Relaxed crystal structures

MgC (P42/mnm), relaxed in r2SCAN+rVV10:
{"group": "P4_2/mnm", "cell": {"a": 5.908, "c": 3.3}, "sites": [["Mg", "4f", 0.1722, 0.1722, 0], ["C", "4f", 0.4188, 0.4188, 0]]}

MgC (P4/mmm), relaxed in r2SCAN+rVV10:
{"group": "P4/mmm", "cell": {"a": 3.943, "c": 7.292}, "sites": [["Mg", "4i", 0, 0.5, 0.1857], ["C", "1a", 0, 0, 0], ["C", "2h", 0.5, 0.5, 0.3193], ["C", "1d", 0.5, 0.5, 0.5]]}

MgC (P3), relaxed in r2SCAN+rVV10:
{"group": "P3", "cell": {"a": 6.463, "c": 26.243}, "sites": [["C", "1a", 0, 0, 0.066], ["C", "3d", 0.1428, 0.4285, 0.0662], ["C", "3d", 0.4286, 0.2857, 0.0662], ["C", "1b", "1/3", "2/3", 0.0663], ["C", "3d", 0.4762, 0.0952, 0.0662], ["C", "3d", 0.7619, 0.9524, 0.0661], ["C", "1a", 0, 0, 0.9386], ["C", "3d", 0.1429, 0.4286, 0.9387], ["C", "3d", 0.4286, 0.2857, 0.9386], ["C", "1c", "2/3", "1/3", 0.9386], ["C", "3d", 0.8095, 0.7619, 0.9386], ["C", "3d", 0.0953, 0.619, 0.9387], ["Mg", "1b", "1/3", "2/3", 0.2079], ["Mg", "3d", 0.8334, 0.6666, 0.208], ["Mg", "1c", "2/3", "1/3", 0.3072], ["Mg", "3d", 0.1667, 0.3334, 0.3072], ["Mg", "1b", "1/3", "2/3", 0.4051], ["Mg", "3d", 0.8333, 0.6667, 0.4051], ["Mg", "1c", "2/3", "1/3", 0.5024], ["Mg", "3d", 0.1667, 0.3333, 0.5024], ["Mg", "1b", "1/3", "2/3", 0.5997], ["Mg", "3d", 0.8333, 0.6667, 0.5997], ["Mg", "1c", "2/3", "1/3", 0.6976], ["Mg", "3d", 0.1666, 0.3333, 0.6976], ["Mg", "1b", "1/3", "2/3", 0.7967], ["Mg", "3d", 0.8334, 0.6667, 0.7968]]}

MgC (Pma2), relaxed in r2SCAN+rVV10:
{"group": "Pma2", "cell": {"a": 4.876, "b": 62.621, "c": 4.258}, "sites": [["C", "2c", 0.25, 0, 0.5003], ["C", "2c", 0.25, 0, 0.8333], ["C", "2a", 0, 0, 1.0003], ["C", "2a", 0, 0, 0.3333], ["C", "2c", 0.25, 0.0532, 0.5033], ["C", "2c", 0.25, 0.0532, 0.1703], ["C", "2c", 0.25, 0.9468, 0.5033], ["C", "2c", 0.25, 0.9468, 0.1703], ["C", "4d", 0, 0.0532, 0.0033], ["C", "4d", 0, 0.0532, 0.6703], ["C", "2c", 0.25, 0.1065, 0.5011], ["C", "2c", 0.25, 0.1066, 0.834], ["C", "2c", 0.25, 0.8934, 0.5014], ["C", "2c", 0.25, 0.8935, 0.8343], ["C", "4d", -0.0001, 0.1065, 1.0013], ["C", "4d", 0.0001, 0.1065, 0.3342], ["Mg", "2c", 0.25, 0.1613, -0.0713], ["Mg", "2c", 0.25, 0.8387, 0.4292], ["Mg", "2c", 0.25, 0.196, 0.429], ["Mg", "2c", 0.25, 0.804, -0.0709], ["Mg", "2c", 0.25, 0.2314, -0.0709], ["Mg", "2c", 0.25, 0.7686, 0.4291], ["Mg", "2c", 0.25, 0.2669, 0.4292], ["Mg", "2c", 0.25, 0.7331, -0.0708], ["Mg", "2c", 0.25, 0.3027, -0.0707], ["Mg", "2c", 0.25, 0.6973, 0.4293], ["Mg", "2c", 0.25, 0.3384, 0.4293], ["Mg", "2c", 0.25, 0.6616, -0.0707], ["Mg", "2c", 0.25, 0.3743, -0.0706], ["Mg", "2c", 0.25, 0.6257, 0.4294], ["Mg", "2c", 0.25, 0.4102, 0.4294], ["Mg", "2c", 0.25, 0.5898, -0.0706], ["Mg", "2c", 0.25, 0.4462, -0.0705], ["Mg", "2c", 0.25, 0.5538, 0.4295], ["Mg", "2c", 0.25, 0.482, 0.4295], ["Mg", "2c", 0.25, 0.518, -0.0705]]}

MgC (P-3m1), relaxed in r2SCAN+rVV10:
{"group": "P-3m1", "cell": {"a": 4.93, "c": 59.066}, "sites": [["C", "6i", 0.1667, 0.8333, 0], ["C", "2d", "1/3", "2/3", 0], ["C", "2c", 0, 0, 0.0564], ["C", "6i", 0.5, 0.5, 0.0564], ["C", "6i", 0.1667, 0.8333, 0.0563], ["C", "2d", "2/3", "1/3", 0.0563], ["C", "6i", 0.1669, 0.8331, 0.1127], ["C", "2d", "2/3", "1/3", 0.1127], ["C", "6i", 0.8331, 0.1669, 0.1127], ["C", "2d", "1/3", "2/3", 0.1126], ["Mg", "2c", 0, 0, 0.1603], ["Mg", "2d", "1/3", "2/3", 0.1784], ["Mg", "2d", "2/3", "1/3", 0.1905], ["Mg", "2c", 0, 0, 0.2113], ["Mg", "2d", "1/3", "2/3", 0.2296], ["Mg", "2d", "2/3", "1/3", 0.2455], ["Mg", "2c", 0, 0, 0.2636], ["Mg", "2d", "1/3", "2/3", 0.2814], ["Mg", "2d", "2/3", "1/3", 0.2985], ["Mg", "2c", 0, 0, 0.3161], ["Mg", "2d", "1/3", "2/3", 0.3338], ["Mg", "2d", "2/3", "1/3", 0.3512], ["Mg", "2c", 0, 0, 0.3687], ["Mg", "2d", "1/3", "2/3", 0.3862], ["Mg", "2d", "2/3", "1/3", 0.4037], ["Mg", "2c", 0, 0, 0.4212], ["Mg", "2d", "1/3", "2/3", 0.4387], ["Mg", "2d", "2/3", "1/3", 0.4562], ["Mg", "2c", 0, 0, 0.4737], ["Mg", "2d", "1/3", "2/3", 0.4912]]}

MgC (P21/m), relaxed in r2SCAN+rVV10:
{"group": "P2_1/m", "cell": {"a": 3.35, "b": 4.94, "c": 73.467, "beta": 91.06}, "sites": [["C", "2e", 0.0698, 0.25, 0.0092], ["C", "2e", 0.0698, 0.75, 0.0092], ["C", "4f", 0.1388, 0, 0.0183], ["C", "4f", 0.2775, 0, 0.0366], ["C", "2e", 0.3455, 0.25, 0.0458], ["C", "2e", 0.3453, 0.75, 0.0458], ["C", "2e", 0.4803, 0.25, 0.0642], ["C", "2e", 0.4798, 0.75, 0.0642], ["C", "4f", 0.5447, -0.0001, 0.0734], ["C", "4f", 0.6689, -0.0002, 0.092], ["C", "2e", 0.7258, 0.25, 0.1011], ["C", "2e", 0.7249, 0.75, 0.1013], ["C", "2e", 0.827, 0.25, 0.1202], ["C", "2e", 0.8263, 0.75, 0.1204], ["C", "4f", 0.8681, -0.0002, 0.13], ["Mg", "2e", 0.3588, 0.25, 0.1436], ["Mg", "2e", 0.8838, 0.75, 0.1553], ["Mg", "2e", 0.8701, 0.25, 0.1827], ["Mg", "2e", 0.3808, 0.75, 0.1913], ["Mg", "2e", 0.3852, 0.25, 0.2187], ["Mg", "2e", 0.8898, 0.75, 0.2284], ["Mg", "2e", 0.9009, 0.25, 0.2549], ["Mg", "2e", 0.4053, 0.75, 0.2656], ["Mg", "2e", 0.4156, 0.25, 0.2916], ["Mg", "2e", 0.9199, 0.75, 0.3026], ["Mg", "2e", 0.9308, 0.25, 0.3286], ["Mg", "2e", 0.4352, 0.75, 0.3395], ["Mg", "2e", 0.4458, 0.25, 0.3655], ["Mg", "2e", 0.9503, 0.75, 0.3764], ["Mg", "2e", 0.9608, 0.25, 0.4024], ["Mg", "2e", 0.4651, 0.75, 0.4132], ["Mg", "2e", 0.4756, 0.25, 0.4392], ["Mg", "2e", 0.9801, 0.75, 0.4501], ["Mg", "2e", 0.9903, 0.25, 0.4761], ["Mg", "2e", 0.4948, 0.75, 0.487]]}

MgC (P21/m), relaxed in r2SCAN+rVV10:
{"group": "P2_1/m", "cell": {"a": 3.328, "b": 4.257, "c": 87.068, "beta": 91.44}, "sites": [["C", "4f", 0.0574, 0.0834, 0.0068], ["C", "4f", 0.1719, 0.5833, 0.0203], ["C", "4f", 0.2858, 0.0834, 0.0338], ["C", "4f", 0.399, 0.5834, 0.0473], ["C", "4f", 0.5106, 0.0834, 0.0608], ["C", "4f", 0.6189, 0.5833, 0.0744], ["C", "4f", 0.7234, 0.0833, 0.088], ["C", "4f", 0.8224, 0.5838, 0.1017], ["C", "4f", 0.9128, 0.0803, 0.1156], ["C", "4f", -0.0087, 0.5851, 0.1296], ["Mg", "2e", 0.4838, 0.25, 0.1374], ["Mg", "2e", 0.0129, 0.75, 0.1541], ["Mg", "2e", 0.5321, 0.25, 0.1739], ["Mg", "2e", 0.0461, 0.75, 0.1924], ["Mg", "2e", 0.5587, 0.25, 0.2109], ["Mg", "2e", 0.0716, 0.75, 0.2296], ["Mg", "2e", 0.5844, 0.25, 0.2483], ["Mg", "2e", 0.0967, 0.75, 0.2669], ["Mg", "2e", 0.6092, 0.25, 0.2856], ["Mg", "2e", 0.1215, 0.75, 0.3042], ["Mg", "2e", 0.6337, 0.25, 0.3229], ["Mg", "2e", 0.146, 0.75, 0.3415], ["Mg", "2e", 0.6582, 0.25, 0.3602], ["Mg", "2e", 0.1704, 0.75, 0.3788], ["Mg", "2e", 0.6826, 0.25, 0.3975], ["Mg", "2e", 0.1948, 0.75, 0.4161], ["Mg", "2e", 0.707, 0.25, 0.4347], ["Mg", "2e", 0.2193, 0.75, 0.4534], ["Mg", "2e", 0.7316, 0.25, 0.472], ["Mg", "2e", 0.2438, 0.75, 0.4907]]}

MgC (R-3m), relaxed in r2SCAN+rVV10:
{"group": "R-3m", "cell": {"a": 4.931, "c": 142.3}, "sites": [["Mg", "6c", 0, 0, 0.0109], ["Mg", "6c", 0, 0, 0.0328], ["Mg", "6c", 0, 0, 0.0547], ["Mg", "6c", 0, 0, 0.0767], ["Mg", "6c", 0, 0, 0.0996], ["Mg", "6c", 0, 0, 0.2211], ["Mg", "6c", 0, 0, 0.2424], ["Mg", "6c", 0, 0, 0.2642], ["Mg", "6c", 0, 0, 0.286], ["Mg", "6c", 0, 0, 0.3079], ["Mg", "6c", 0, 0, 0.3297], ["Mg", "6c", 0, 0, 0.3515], ["Mg", "6c", 0, 0, 0.3733], ["Mg", "6c", 0, 0, 0.3951], ["Mg", "6c", 0, 0, 0.4166], ["Mg", "6c", 0, 0, 0.4378], ["C", "6c", 0, 0, 0.1315], ["C", "6c", 0, 0, 0.1784], ["C", "6c", 0, 0, 0.202], ["C", "6c", 0, 0, 0.4883], ["C", "18h", 0.1662, 0.8338, 0.4648], ["C", "18h", 0.1666, 0.8334, 0.1315], ["C", "18h", 0.1667, 0.8333, 0.1549], ["C", "18h", 0.1667, 0.8333, 0.8216]]}
